Relaxed structures from a DFT study of these cases:
- the reaction Hf(NH3)* + NH3(g) → Hf(NH3)2* at a top Hf atom (originally bonded to 6 F) on amorphous HfF4
- the reaction Hf(NH3)2* + 4 F* → Hf vacancy + HfF4(NH3)2(g) at a top Hf atom (originally bonded to 6 F) on amorphous HfF4
- the reaction Hf* + 4 F* → Hf vacancy + HfF4(g) at a top Hf atom (originally bonded to 6 F) on amorphous HfF4
- the reaction Hf* + 4 F* + 2 NH3(g) → Hf vacancy + HfF4(NH3)2(g) at a top Hf atom (originally bonded to 6 F) on amorphous HfF4
- a top Hf atom (originally bonded to 6 F) carrying 1 NH3 on amorphous HfF4
- a top Hf atom (originally bonded to 6 F) carrying 2 NH3 on amorphous HfF4

They can include metastable forms and reference structures, such as a clean host or a free molecule. Learned potentials proposed many of the starting structures, and made any amorphous part.

A slab (F84H6Hf21N2), relaxed in r2SCAN+rVV10 with the first 41 atoms held:
113
Lattice="11.8 0 0 0 11.8 0 0 0 30" pbc="T T F"
F 5.717 9.584 6
F 1.492 7.548 6.907
F 9.397 2.659 7.144
F 1.214 11.111 7.293
F 5.964 4.958 7.647
F 2.848 3.16 7.697
F 9.274 11.02 7.718
F 5.382 11.571 7.737
F 3.58 6.214 7.822
F 3.494 8.928 7.803
Hf 5.394 9.531 7.841
F 5.854 7.575 8.051
F 11.416 1.073 8.326
F 5.754 2.096 8.572
F 0.294 3.442 8.555
F 7.288 9.639 8.612
F 8.407 6.707 8.658
Hf 2.073 7.484 8.687
Hf 10.201 2.698 8.822
F 10.072 4.825 8.817
F 11.653 7.276 8.796
F 3.118 0.094 8.944
F 1.584 5.478 9.087
Hf 5.205 5.897 9.073
Hf 1.021 11.507 9.11
F 1.482 9.423 9.271
Hf 2.189 3.504 9.42
Hf 8.826 10.73 9.517
Hf 5.036 0.693 9.615
F 9.318 0.978 9.594
F 9.474 8.8 9.646
Hf 9.971 6.732 9.745
F 4.931 10.3 9.732
F 11.016 10.793 9.744
F 8.427 3.249 9.844
F 3.878 7.447 9.807
F 1.375 1.622 9.867
F 7.02 11.754 9.894
F 3.743 4.77 10.005
F 3.712 2.307 10.123
F 6.196 4.356 10.172
F 6.216 6.888 10.554
F 1.607 7.328 10.84
F 10.876 2.776 10.869
F 10.955 5.373 10.983
F 6.068 1.928 11.146
F 1.723 11.309 11.098
F 1.28 3.841 11.3
F 11.04 7.816 11.258
F 7.404 8.969 11.334
F 8.704 6.696 11.358
F 4.248 0.108 11.558
Hf 7.361 3.42 11.56
F 9.049 11.027 11.616
F 8.469 1.657 11.978
F 9.178 4.142 12.139
F 11.324 0.392 12.159
F 6.889 5.223 12.398
Hf 7.013 7.389 12.383
F 2.151 9.332 12.371
Hf 11.335 4.002 12.47
Hf 0.768 7.818 12.613
F 2.251 1.495 12.803
Hf 2.793 11.266 12.825
F 0.614 5.774 12.871
F 11.536 9.615 12.883
F 5.133 6.911 12.963
Hf 9.676 0.477 13.128
F 3.636 4.547 13.32
F 4.801 2.278 13.413
F 2.585 7.081 13.385
F 4.228 9.948 13.429
F 10.47 2.397 13.453
F 7.089 3.009 13.548
F 10.789 7.372 13.714
F 6.719 8.882 13.74
F 1.031 3.485 13.788
F 6.162 11.569 13.818
F 8.283 6.806 13.92
F 10.407 4.918 14.125
F 9.496 10.387 14.099
F 1.366 10.994 14.263
F 3.658 0.413 14.417
Hf 2.963 2.727 14.377
F 8.232 0.95 14.538
Hf 3.928 6.178 14.661
F 0.936 8.511 14.687
F 10.965 0.262 14.787
Hf 6.215 1.642 14.872
Hf 11.394 10.055 14.967
Hf 5.488 10.028 15.14
F 4.908 7.985 15.198
F 5.586 5.397 15.291
Hf 9.809 6.484 15.336
F 2.894 4.475 15.514
F 1.873 1.926 15.687
F 4.527 2.473 15.751
F 10.208 8.482 15.829
H 0.863 6.896 16.024
H 0.424 5.331 16.096
F 2.829 6.869 16.078
F 5.888 0.088 16.15
F 7.092 2.628 16.213
H 7.184 6.336 16.209
F 3.923 10.14 16.187
N 0.087 6.278 16.269
F 6.923 9.501 16.321
N 7.934 6.96 16.522
H 7.573 7.918 16.45
F 9.639 5.045 16.582
F 0.072 10.335 16.761
H 0.003 6.331 17.282
H 8.067 6.753 17.508

A slab (F84H6Hf21N2), relaxed in r2SCAN+rVV10 with the first 41 atoms held:
113
Lattice="11.8 0 0 0 11.8 0 0 0 30" pbc="T T F"
F 5.717 9.584 6
F 1.492 7.548 6.907
F 9.397 2.659 7.144
F 1.214 11.111 7.293
F 5.964 4.958 7.647
F 2.848 3.16 7.697
F 9.274 11.02 7.718
F 5.382 11.571 7.737
F 3.58 6.214 7.822
F 3.494 8.928 7.803
Hf 5.394 9.531 7.841
F 5.854 7.575 8.051
F 11.416 1.073 8.326
F 5.754 2.096 8.572
F 0.294 3.442 8.555
F 7.288 9.639 8.612
F 8.407 6.707 8.658
Hf 2.073 7.484 8.687
Hf 10.201 2.698 8.822
F 10.072 4.825 8.817
F 11.653 7.276 8.796
F 3.118 0.094 8.944
F 1.584 5.478 9.087
Hf 5.205 5.897 9.073
Hf 1.021 11.507 9.11
F 1.482 9.423 9.271
Hf 2.189 3.504 9.42
Hf 8.826 10.73 9.517
Hf 5.036 0.693 9.615
F 9.318 0.978 9.594
F 9.474 8.8 9.646
Hf 9.971 6.732 9.745
F 4.931 10.3 9.732
F 11.016 10.793 9.744
F 8.427 3.249 9.844
F 3.878 7.447 9.807
F 1.375 1.622 9.867
F 7.02 11.754 9.894
F 3.743 4.77 10.005
F 3.712 2.307 10.123
F 6.196 4.356 10.172
F 6.266 6.858 10.532
F 10.861 2.747 10.864
F 1.628 7.364 10.868
F 10.914 5.314 10.988
F 1.692 11.216 11.123
F 6.034 1.94 11.171
F 1.321 3.748 11.31
F 8.664 6.631 11.307
F 11.037 7.744 11.292
F 4.124 0.245 11.48
Hf 7.36 3.422 11.548
F 7.396 8.937 11.498
F 9.013 11.049 11.604
F 8.414 1.662 12.043
F 11.285 0.325 12.141
F 9.169 4.089 12.234
F 6.881 5.205 12.376
Hf 11.36 3.977 12.472
Hf 7.008 7.319 12.477
F 2.259 9.225 12.506
F 4.94 7.202 12.646
F 0.735 5.69 12.72
Hf 0.761 7.75 12.663
Hf 2.833 11.154 12.779
F 11.492 9.517 12.88
F 4.6 10.109 12.863
Hf 9.672 0.479 13.133
F 2.397 1.369 13.08
F 4.212 4.512 13.287
F 10.579 2.337 13.427
F 6.797 2.993 13.501
F 2.51 6.953 13.631
F 4.647 1.557 13.82
F 1.187 3.416 13.76
F 8.537 7.155 13.783
F 10.96 7.202 13.796
F 6.667 8.891 13.907
F 6.563 11.606 13.934
F 1.231 11.072 14.041
F 9.432 10.436 14.074
F 10.693 4.779 14.186
Hf 3.133 2.932 14.312
F 6.215 6.35 14.442
Hf 4.227 6.313 14.485
F 8.394 1.269 14.649
F 1.002 8.583 14.703
F 10.905 0.261 14.826
Hf 5.404 10.165 14.846
F 3.55 11.053 14.772
F 4.275 8.426 14.894
Hf 11.377 10.044 14.942
Hf 6.417 1.73 15.067
F 2.841 4.8 15.184
F 8.48 4.923 15.257
H 0.902 5.83 15.321
Hf 9.765 6.344 15.428
F 4.948 3.191 15.452
F 10.27 8.54 15.753
F 2.546 2.056 15.852
F 5.499 0.188 16.027
N 0.25 6.149 16.03
H 7.557 8.17 16.111
F 4.443 6.339 16.367
H 0.619 7.019 16.404
H 7.237 6.622 16.494
N 7.975 7.321 16.474
F 6.211 9.556 16.46
F 7.083 2.318 16.711
F 0.242 10.397 16.669
H 0.28 5.475 16.789
F 9.925 5.915 17.306
H 8.233 7.505 17.438

A slab (F84H6Hf21N2), relaxed in r2SCAN+rVV10 with the first 41 atoms held:
113
Lattice="11.8 0 0 0 11.8 0 0 0 30" pbc="T T F"
F 5.717 9.584 6
F 1.492 7.548 6.907
F 9.397 2.659 7.144
F 1.214 11.111 7.293
F 5.964 4.958 7.647
F 2.848 3.16 7.697
F 9.274 11.02 7.718
F 5.382 11.571 7.737
F 3.58 6.214 7.822
F 3.494 8.928 7.803
Hf 5.394 9.531 7.841
F 5.854 7.575 8.051
F 11.416 1.073 8.326
F 5.754 2.096 8.572
F 0.294 3.442 8.555
F 7.288 9.639 8.612
F 8.407 6.707 8.658
Hf 2.073 7.484 8.687
Hf 10.201 2.698 8.822
F 10.072 4.825 8.817
F 11.653 7.276 8.796
F 3.118 0.094 8.944
F 1.584 5.478 9.087
Hf 5.205 5.897 9.073
Hf 1.021 11.507 9.11
F 1.482 9.423 9.271
Hf 2.189 3.504 9.42
Hf 8.826 10.73 9.517
Hf 5.036 0.693 9.615
F 9.318 0.978 9.594
F 9.474 8.8 9.646
Hf 9.971 6.732 9.745
F 4.931 10.3 9.732
F 11.016 10.793 9.744
F 8.427 3.249 9.844
F 3.878 7.447 9.807
F 1.375 1.622 9.867
F 7.02 11.754 9.894
F 3.743 4.77 10.005
F 3.712 2.307 10.123
F 6.196 4.356 10.172
F 6.142 6.833 10.678
F 1.599 7.372 10.816
F 10.86 2.758 10.874
F 10.913 5.302 10.968
F 1.73 11.253 11.117
F 6.01 1.915 11.164
F 1.309 3.747 11.316
F 8.631 6.508 11.29
F 11.002 7.688 11.354
F 4.184 0.213 11.484
Hf 7.33 3.397 11.54
F 7.313 8.89 11.54
F 9.03 11.041 11.599
F 8.392 1.638 12.029
F 11.298 0.387 12.115
F 9.128 4.06 12.195
F 6.784 5.121 12.377
F 2.289 9.274 12.414
Hf 11.348 3.998 12.469
Hf 7.126 7.256 12.557
Hf 0.828 7.781 12.634
F 0.721 5.698 12.714
F 11.521 9.521 12.845
Hf 2.892 11.168 12.777
F 4.636 10.047 12.909
F 2.364 1.395 12.977
Hf 9.686 0.506 13.113
F 5.228 6.864 13.281
F 2.61 6.997 13.369
F 8.935 7.837 13.439
F 10.536 2.395 13.455
F 6.731 2.91 13.503
F 3.931 4.504 13.454
F 4.569 1.401 13.819
F 1.118 3.429 13.81
F 10.434 4.973 14.029
F 11.211 7.226 13.969
F 6.685 8.771 14.041
F 1.241 11.16 13.974
F 6.561 11.509 13.986
F 9.494 10.487 14.055
F 7.726 6.109 14.318
Hf 3.058 2.809 14.366
F 8.378 1.232 14.618
F 1.127 8.713 14.65
F 10.95 0.32 14.807
Hf 3.853 6.239 14.823
F 3.515 10.939 14.784
Hf 5.389 10.06 14.915
Hf 11.45 10.116 14.898
Hf 6.374 1.606 15.042
Hf 9.572 6.631 15.126
F 4.296 8.373 15.101
F 4.878 2.989 15.481
F 2.803 4.515 15.519
F 10.234 8.647 15.696
F 2.41 1.795 15.804
F 5.387 5.943 15.919
F 5.428 0.105 16.048
F 2.574 6.874 16.107
F 9.183 5.125 16.266
H 0.52 6.844 16.264
H 11.707 5.338 16.41
N 11.467 6.325 16.478
F 6.304 9.575 16.534
H 7.281 6.773 16.609
H 7.682 8.355 16.554
F 7.08 2.195 16.675
N 8.071 7.419 16.655
F 0.234 10.417 16.665
H 11.273 6.48 17.463
H 8.435 7.354 17.601

A slab (F84H6Hf21N2), relaxed in r2SCAN+rVV10 with the first 41 atoms held:
113
Lattice="11.8 0 0 0 11.8 0 0 0 30" pbc="T T F"
F 5.717 9.584 6
F 1.492 7.548 6.907
F 9.397 2.659 7.144
F 1.214 11.111 7.293
F 5.964 4.958 7.647
F 2.848 3.16 7.697
F 9.274 11.02 7.718
F 5.382 11.571 7.737
F 3.58 6.214 7.822
F 3.494 8.928 7.803
Hf 5.394 9.531 7.841
F 5.854 7.575 8.051
F 11.416 1.073 8.326
F 5.754 2.096 8.572
F 0.294 3.442 8.555
F 7.288 9.639 8.612
F 8.407 6.707 8.658
Hf 2.073 7.484 8.687
Hf 10.201 2.698 8.822
F 10.072 4.825 8.817
F 11.653 7.276 8.796
F 3.118 0.094 8.944
F 1.584 5.478 9.087
Hf 5.205 5.897 9.073
Hf 1.021 11.507 9.11
F 1.482 9.423 9.271
Hf 2.189 3.504 9.42
Hf 8.826 10.73 9.517
Hf 5.036 0.693 9.615
F 9.318 0.978 9.594
F 9.474 8.8 9.646
Hf 9.971 6.732 9.745
F 4.931 10.3 9.732
F 11.016 10.793 9.744
F 8.427 3.249 9.844
F 3.878 7.447 9.807
F 1.375 1.622 9.867
F 7.02 11.754 9.894
F 3.743 4.77 10.005
F 3.712 2.307 10.123
F 6.196 4.356 10.172
F 6.27 6.863 10.517
F 10.868 2.746 10.868
F 1.638 7.369 10.875
F 10.926 5.312 10.986
F 1.699 11.223 11.126
F 6.049 1.957 11.169
F 1.33 3.729 11.312
F 8.67 6.641 11.32
F 11.049 7.739 11.275
F 7.385 8.949 11.437
F 4.12 0.246 11.496
Hf 7.37 3.444 11.551
F 9.023 11.068 11.589
F 8.427 1.686 12.043
F 11.313 0.329 12.134
F 9.195 4.104 12.239
F 6.876 5.23 12.372
Hf 6.981 7.35 12.449
Hf 11.386 3.977 12.468
F 2.224 9.23 12.519
F 4.914 7.208 12.629
F 0.767 5.675 12.7
Hf 0.758 7.733 12.672
Hf 2.81 11.158 12.803
F 11.444 9.486 12.881
F 4.561 10.101 12.886
Hf 9.691 0.492 13.111
F 2.401 1.357 13.147
F 4.252 4.528 13.338
F 10.602 2.343 13.437
F 6.794 3 13.494
F 2.518 6.98 13.631
F 10.909 7.099 13.719
F 4.659 1.618 13.835
F 1.215 3.411 13.754
F 8.504 7.326 13.778
F 6.634 8.96 13.814
F 6.519 11.657 13.905
F 9.38 10.481 14.032
F 1.234 11.009 14.09
F 10.79 4.721 14.26
Hf 3.134 2.964 14.362
F 6.212 6.462 14.432
Hf 4.217 6.342 14.502
F 8.398 1.273 14.638
F 0.895 8.518 14.706
F 10.906 0.239 14.81
F 8.334 4.977 14.767
Hf 5.426 10.177 14.846
F 3.599 11.125 14.792
F 4.275 8.459 14.931
Hf 11.3 9.993 14.943
Hf 6.424 1.751 15.053
F 2.861 4.824 15.214
Hf 9.709 6.29 15.257
F 4.966 3.181 15.524
F 10.03 8.569 15.579
F 2.552 2.078 15.901
F 5.602 0.193 16.075
F 4.532 6.33 16.375
F 11.282 6.462 16.372
H 7.674 7.949 16.355
F 6.346 9.505 16.385
H 10.342 3.892 16.487
F 7.211 2.464 16.629
H 7.291 6.409 16.692
N 8.071 7.063 16.669
F 0.056 10.341 16.71
N 9.677 4.556 16.877
H 8.797 4.052 16.963
H 8.377 7.225 17.624
H 10.032 4.794 17.796

A slab (F84H6Hf21N2), relaxed in r2SCAN+rVV10 with the first 41 atoms held:
113
Lattice="11.8 0 0 0 11.8 0 0 0 30" pbc="T T F"
F 5.717 9.584 6
F 1.492 7.548 6.907
F 9.397 2.659 7.144
F 1.214 11.111 7.293
F 5.964 4.958 7.647
F 2.848 3.16 7.697
F 9.274 11.02 7.718
F 5.382 11.571 7.737
F 3.58 6.214 7.822
F 3.494 8.928 7.803
Hf 5.394 9.531 7.841
F 5.854 7.575 8.051
F 11.416 1.073 8.326
F 5.754 2.096 8.572
F 0.294 3.442 8.555
F 7.288 9.639 8.612
F 8.407 6.707 8.658
Hf 2.073 7.484 8.687
Hf 10.201 2.698 8.822
F 10.072 4.825 8.817
F 11.653 7.276 8.796
F 3.118 0.094 8.944
F 1.584 5.478 9.087
Hf 5.205 5.897 9.073
Hf 1.021 11.507 9.11
F 1.482 9.423 9.271
Hf 2.189 3.504 9.42
Hf 8.826 10.73 9.517
Hf 5.036 0.693 9.615
F 9.318 0.978 9.594
F 9.474 8.8 9.646
Hf 9.971 6.732 9.745
F 4.931 10.3 9.732
F 11.016 10.793 9.744
F 8.427 3.249 9.844
F 3.878 7.447 9.807
F 1.375 1.622 9.867
F 7.02 11.754 9.894
F 3.743 4.77 10.005
F 3.712 2.307 10.123
F 6.196 4.356 10.172
F 6.236 6.888 10.52
F 1.608 7.309 10.834
F 10.855 2.8 10.872
F 10.933 5.374 11.001
F 1.763 11.317 11.098
F 6.069 1.946 11.153
F 11.054 7.827 11.234
F 1.284 3.822 11.3
F 7.399 9 11.26
F 8.714 6.728 11.377
F 4.29 0.095 11.559
Hf 7.364 3.433 11.56
F 9.051 11.035 11.615
F 8.47 1.683 11.988
F 11.315 0.447 12.084
F 9.176 4.156 12.219
Hf 6.989 7.443 12.347
F 2.129 9.303 12.321
F 6.915 5.241 12.395
Hf 11.353 4.004 12.477
Hf 0.758 7.799 12.61
F 0.651 5.759 12.844
Hf 2.86 11.174 12.811
F 2.329 1.374 12.947
F 5.129 6.912 12.915
F 11.532 9.61 12.88
Hf 9.702 0.482 13.113
F 3.633 4.56 13.308
F 4.275 9.774 13.293
F 4.727 2.189 13.411
F 2.596 7.093 13.371
F 10.473 2.413 13.472
F 7.004 3.013 13.552
F 10.712 7.304 13.63
F 6.682 8.958 13.639
F 1.057 3.441 13.766
F 6.295 11.543 13.769
F 8.156 6.935 13.966
F 9.521 10.445 14.111
F 10.565 4.897 14.199
F 1.467 10.905 14.282
F 3.926 0.068 14.428
Hf 2.969 2.799 14.394
F 8.275 1.028 14.526
F 11.069 0.28 14.704
Hf 3.925 6.209 14.665
F 0.87 8.431 14.67
Hf 6.182 1.544 14.83
H 8.636 3.983 14.957
Hf 11.439 10.064 14.968
Hf 5.421 10.021 15.073
F 4.987 7.942 15.159
F 5.577 5.337 15.261
Hf 9.768 6.515 15.267
F 2.93 4.483 15.539
H 7.402 4.908 15.458
F 1.965 1.817 15.647
N 8.402 4.733 15.603
F 4.536 2.428 15.733
F 10.209 8.539 15.698
F 5.873 0.035 16.135
F 2.873 6.889 16.079
F 7.051 2.491 16.236
F 6.934 9.518 16.179
F 3.934 9.979 16.235
H 8.471 4.297 16.52
H 7.842 8.14 16.568
F 10.885 6.011 16.695
N 8.25 7.229 16.827
F 0.04 10.401 16.767
H 7.454 6.626 17.016
H 8.73 7.373 17.712
